Relaxed structures from a DFT study of CH2C adsorbed on Ni/Si-terminated NiSi(010) (axes b < a < c)

They can include metastable forms and reference structures, such as a clean host or a free molecule. Learned potentials proposed many of the starting structures, and made any amorphous part.

A slab (C2H2Ni40Si40), relaxed in rev-vdW-DF2 with the first 32 atoms held:
84
Lattice="11.2008 0 0 -5.6004 10.3126 0 0 0 22.5" pbc="T T F"
Ni 1.742 0.04 6
Ni 7.342 0.04 6
Si -0.473 0.931 6
Si 5.128 0.931 6
Ni 1.058 2.618 6
Ni 6.659 2.618 6
Si 3.273 3.509 6
Si 8.873 3.509 6
Ni 1.742 5.196 6
Ni 7.343 5.196 6
Si -0.473 6.087 6
Si 5.128 6.087 6
Ni 1.058 7.774 6
Ni 6.659 7.774 6
Si -2.328 8.666 6
Si 3.273 8.666 6
Si 2.328 1.647 7.682
Si 7.928 1.647 7.682
Ni -1.058 2.538 7.682
Ni 4.542 2.538 7.682
Si 0.473 4.225 7.682
Si 6.073 4.225 7.682
Ni -1.742 5.117 7.682
Ni 3.858 5.117 7.682
Si -3.273 6.803 7.682
Si 2.328 6.803 7.682
Ni -1.058 7.695 7.682
Ni 4.542 7.695 7.682
Si 0.473 9.382 7.682
Si 6.073 9.382 7.682
Ni -1.742 10.273 7.682
Ni 3.858 10.273 7.682
Ni 1.747 0.056 9.345
Si 5.128 0.936 9.344
Ni 6.66 2.617 9.34
Si 3.251 3.514 9.344
Si 5.166 6.063 9.321
Ni 6.669 7.787 9.335
Si 3.246 8.696 9.319
Ni 7.341 0.053 9.372
Si -0.477 0.931 9.371
Ni 1.042 2.631 9.352
Si 8.867 3.522 9.355
Ni 1.739 5.21 9.365
Ni 7.351 5.21 9.383
Si -0.48 6.099 9.371
Ni 1.057 7.789 9.39
Si -2.338 8.673 9.353
Ni 4.562 7.693 10.858
Si 2.325 1.651 11.033
Ni 4.516 2.525 11.009
Ni -1.092 2.552 11.032
Si 0.447 4.221 11.033
Si 6.055 4.179 11.01
Ni 3.892 5.117 11.013
Si 2.404 6.812 11.029
Si 0.439 9.398 11.042
Si 6.086 9.387 11.021
Ni -1.741 10.29 11.029
Si 7.933 1.627 11.056
Ni -1.757 5.146 11.07
Si -3.313 6.837 11.086
Ni -1.098 7.711 11.051
Ni 3.897 10.255 11.086
Ni 1.766 5.224 12.536
Ni 1.098 7.815 12.512
Ni 7.359 0.035 12.585
Ni 1.724 0.113 12.59
Ni 6.638 2.636 12.586
Ni 1.072 2.673 12.577
Ni 7.247 5.236 12.555
Si -0.343 6.088 12.639
Si 5.213 0.883 12.689
Si -0.404 0.966 12.67
Si 3.218 3.483 12.671
Si 8.745 3.513 12.66
Si 5.096 6.025 12.726
Ni 6.596 7.869 12.689
Si 3.27 8.579 12.702
Si -2.447 8.685 12.659
C 4.644 7.622 13.637
C 5.562 8.14 14.554
H 5.461 9.16 14.938
H 6.213 7.481 15.139

A slab (C2H2Ni40Si40), relaxed in rev-vdW-DF2 with the first 32 atoms held:
84
Lattice="11.2008 0 0 -5.6004 10.3126 0 0 0 22.5" pbc="T T F"
Ni 1.742 0.04 6
Ni 7.342 0.04 6
Si -0.473 0.931 6
Si 5.128 0.931 6
Ni 1.058 2.618 6
Ni 6.659 2.618 6
Si 3.273 3.509 6
Si 8.873 3.509 6
Ni 1.742 5.196 6
Ni 7.343 5.196 6
Si -0.473 6.087 6
Si 5.128 6.087 6
Ni 1.058 7.774 6
Ni 6.659 7.774 6
Si -2.328 8.666 6
Si 3.273 8.666 6
Si 2.328 1.647 7.682
Si 7.928 1.647 7.682
Ni -1.058 2.538 7.682
Ni 4.542 2.538 7.682
Si 0.473 4.225 7.682
Si 6.073 4.225 7.682
Ni -1.742 5.117 7.682
Ni 3.858 5.117 7.682
Si -3.273 6.803 7.682
Si 2.328 6.803 7.682
Ni -1.058 7.695 7.682
Ni 4.542 7.695 7.682
Si 0.473 9.382 7.682
Si 6.073 9.382 7.682
Ni -1.742 10.273 7.682
Ni 3.858 10.273 7.682
Si 5.146 0.956 9.34
Si 3.249 3.502 9.336
Ni 1.738 5.202 9.341
Si -0.467 6.085 9.348
Si 5.162 6.081 9.337
Ni 1.034 7.797 9.316
Ni 6.661 7.784 9.338
Si -2.335 8.67 9.343
Si 3.254 8.695 9.333
Ni 1.738 0.041 9.37
Ni 7.35 0.06 9.377
Si -0.472 0.923 9.378
Ni 1.048 2.626 9.358
Ni 6.672 2.638 9.378
Si 8.888 3.515 9.371
Ni 7.352 5.2 9.398
Ni 3.853 5.133 10.95
Ni 4.524 7.685 10.928
Si 2.33 1.643 11.031
Ni 4.522 2.552 11.023
Si -3.249 6.839 11.038
Si 2.288 6.827 10.967
Ni -1.072 7.684 11.01
Si 0.453 9.363 11.027
Ni -1.725 10.294 10.996
Si 7.963 1.628 11.067
Ni -1.053 2.544 11.057
Si 0.521 4.233 11.076
Si 6.002 4.269 11.054
Ni -1.709 5.127 11.055
Si 6.111 9.302 11.085
Ni 3.91 10.25 11.092
Ni 6.644 2.669 12.548
Ni 7.344 0.026 12.567
Ni 1.773 0.07 12.587
Si 5.227 0.893 12.636
Ni 1.087 2.655 12.592
Si 8.767 3.534 12.648
Ni 1.92 5.287 12.639
Ni 7.303 5.272 12.553
Ni 1.037 7.807 12.566
Si -0.345 0.911 12.675
Si 3.22 3.431 12.696
Si -0.314 6.025 12.673
Ni 6.774 7.774 12.727
Si 3.201 8.566 12.724
Si -2.333 8.69 12.657
Si 4.238 6.344 12.89
C 5.959 6.191 13.628
C 6.374 6.953 14.715
H 7.374 6.842 15.147
H 5.662 7.513 15.335

A slab (C2H2Ni40Si40), relaxed in rev-vdW-DF2 with the first 32 atoms held:
84
Lattice="11.2008 0 0 -5.6004 10.3126 0 0 0 22.5" pbc="T T F"
Ni 1.742 0.04 6
Ni 7.342 0.04 6
Si -0.473 0.931 6
Si 5.128 0.931 6
Ni 1.058 2.618 6
Ni 6.659 2.618 6
Si 3.273 3.509 6
Si 8.873 3.509 6
Ni 1.742 5.196 6
Ni 7.343 5.196 6
Si -0.473 6.087 6
Si 5.128 6.087 6
Ni 1.058 7.774 6
Ni 6.659 7.774 6
Si -2.328 8.666 6
Si 3.273 8.666 6
Si 2.328 1.647 7.682
Si 7.928 1.647 7.682
Ni -1.058 2.538 7.682
Ni 4.542 2.538 7.682
Si 0.473 4.225 7.682
Si 6.073 4.225 7.682
Ni -1.742 5.117 7.682
Ni 3.858 5.117 7.682
Si -3.273 6.803 7.682
Si 2.328 6.803 7.682
Ni -1.058 7.695 7.682
Ni 4.542 7.695 7.682
Si 0.473 9.382 7.682
Si 6.073 9.382 7.682
Ni -1.742 10.273 7.682
Ni 3.858 10.273 7.682
Ni 7.349 0.053 9.344
Si -0.474 0.931 9.347
Si 5.137 0.931 9.346
Ni 1.049 2.618 9.331
Ni 6.65 2.631 9.349
Si 3.255 3.531 9.343
Si 8.856 3.518 9.347
Si -0.46 6.078 9.342
Ni 1.058 7.786 9.338
Si -2.333 8.664 9.347
Ni 1.747 0.04 9.364
Ni 1.737 5.217 9.39
Ni 7.346 5.212 9.365
Si 5.131 6.109 9.366
Ni 6.67 7.789 9.407
Si 3.264 8.674 9.352
Si 2.336 1.641 11.018
Si 7.91 1.634 11.041
Ni -1.093 2.522 11.014
Ni 4.516 2.545 10.988
Si 0.455 4.17 11.012
Si 6.043 4.222 11.022
Ni -1.711 5.098 11.049
Ni 3.86 5.154 11.039
Ni -1.055 7.659 10.966
Si 0.464 9.38 11.009
Si 6.043 9.413 11.044
Ni -1.719 10.265 11.032
Ni 3.858 10.288 11.043
Si -3.202 6.797 11.067
Si 2.288 6.851 11.08
Ni 4.508 7.727 11.055
Ni 1.725 5.205 12.517
Ni 7.33 5.213 12.549
Ni 6.718 7.853 12.526
Ni 1.752 0.086 12.578
Ni 7.279 0.094 12.594
Ni 1.074 2.637 12.575
Ni 6.625 2.648 12.568
Si 3.202 3.487 12.646
Si 5.252 6.121 12.617
Si 3.096 8.661 12.645
Si -0.391 0.919 12.687
Si 5.144 0.929 12.673
Si 8.764 3.465 12.657
Ni 0.925 7.858 12.668
Si -2.302 8.715 12.726
Si -0.411 5.934 12.76
C -0.847 7.859 13.553
C -1.135 6.696 14.404
H -2.169 6.497 14.721
H -0.393 6.444 15.172

A slab (C2H2Ni40Si40), relaxed in rev-vdW-DF2 with the first 32 atoms held:
84
Lattice="11.2008 0 0 -5.6004 10.3126 0 0 0 22.5" pbc="T T F"
Ni 1.742 0.04 6
Ni 7.342 0.04 6
Si -0.473 0.931 6
Si 5.128 0.931 6
Ni 1.058 2.618 6
Ni 6.659 2.618 6
Si 3.273 3.509 6
Si 8.873 3.509 6
Ni 1.742 5.196 6
Ni 7.343 5.196 6
Si -0.473 6.087 6
Si 5.128 6.087 6
Ni 1.058 7.774 6
Ni 6.659 7.774 6
Si -2.328 8.666 6
Si 3.273 8.666 6
Si 2.328 1.647 7.682
Si 7.928 1.647 7.682
Ni -1.058 2.538 7.682
Ni 4.542 2.538 7.682
Si 0.473 4.225 7.682
Si 6.073 4.225 7.682
Ni -1.742 5.117 7.682
Ni 3.858 5.117 7.682
Si -3.273 6.803 7.682
Si 2.328 6.803 7.682
Ni -1.058 7.695 7.682
Ni 4.542 7.695 7.682
Si 0.473 9.382 7.682
Si 6.073 9.382 7.682
Ni -1.742 10.273 7.682
Ni 3.858 10.273 7.682
Ni 1.771 0.041 9.343
Ni 7.341 0.038 9.328
Si -0.427 0.949 9.32
Si 5.138 0.944 9.341
Si 5.153 6.09 9.334
Si 3.261 8.661 9.329
Ni 1.066 2.645 9.369
Ni 6.659 2.64 9.357
Si 3.268 3.525 9.361
Si 8.88 3.537 9.362
Ni 1.716 5.209 9.407
Ni 7.358 5.211 9.354
Si -0.502 6.1 9.381
Ni 1.044 7.776 9.368
Ni 6.676 7.785 9.354
Si -2.308 8.647 9.381
Ni 3.892 10.282 10.94
Si 2.346 1.626 11.029
Si 7.952 1.63 10.966
Ni -1.075 2.532 11.018
Ni 4.544 2.537 11.038
Si 6.071 4.234 11.038
Ni 3.885 5.125 11.01
Si 2.395 6.843 11.015
Ni 4.562 7.708 10.989
Si 0.467 9.368 11.032
Si 6.075 9.402 11.014
Ni -1.719 10.274 11.019
Si 0.415 4.242 11.087
Ni -1.73 5.124 11.087
Si -3.292 6.792 11.079
Ni -1.086 7.684 11.141
Ni 7.389 0.078 12.538
Ni 1.043 2.621 12.541
Ni 6.693 2.614 12.519
Ni 1.794 5.261 12.498
Ni 1.694 0.096 12.59
Si 3.159 3.484 12.622
Ni 7.352 5.187 12.636
Si 5.258 6.058 12.618
Ni 1.183 7.868 12.57
Ni 6.626 7.854 12.589
Si -0.47 0.89 12.695
Si 5.236 0.888 12.653
Si -0.293 6.154 12.75
Si -2.442 8.701 12.684
Si 3.321 8.706 12.682
Si 8.858 3.232 12.816
C -2.213 4.873 13.534
C -1.307 5.657 14.345
H -1.721 6.568 14.803
H -0.664 5.103 15.043
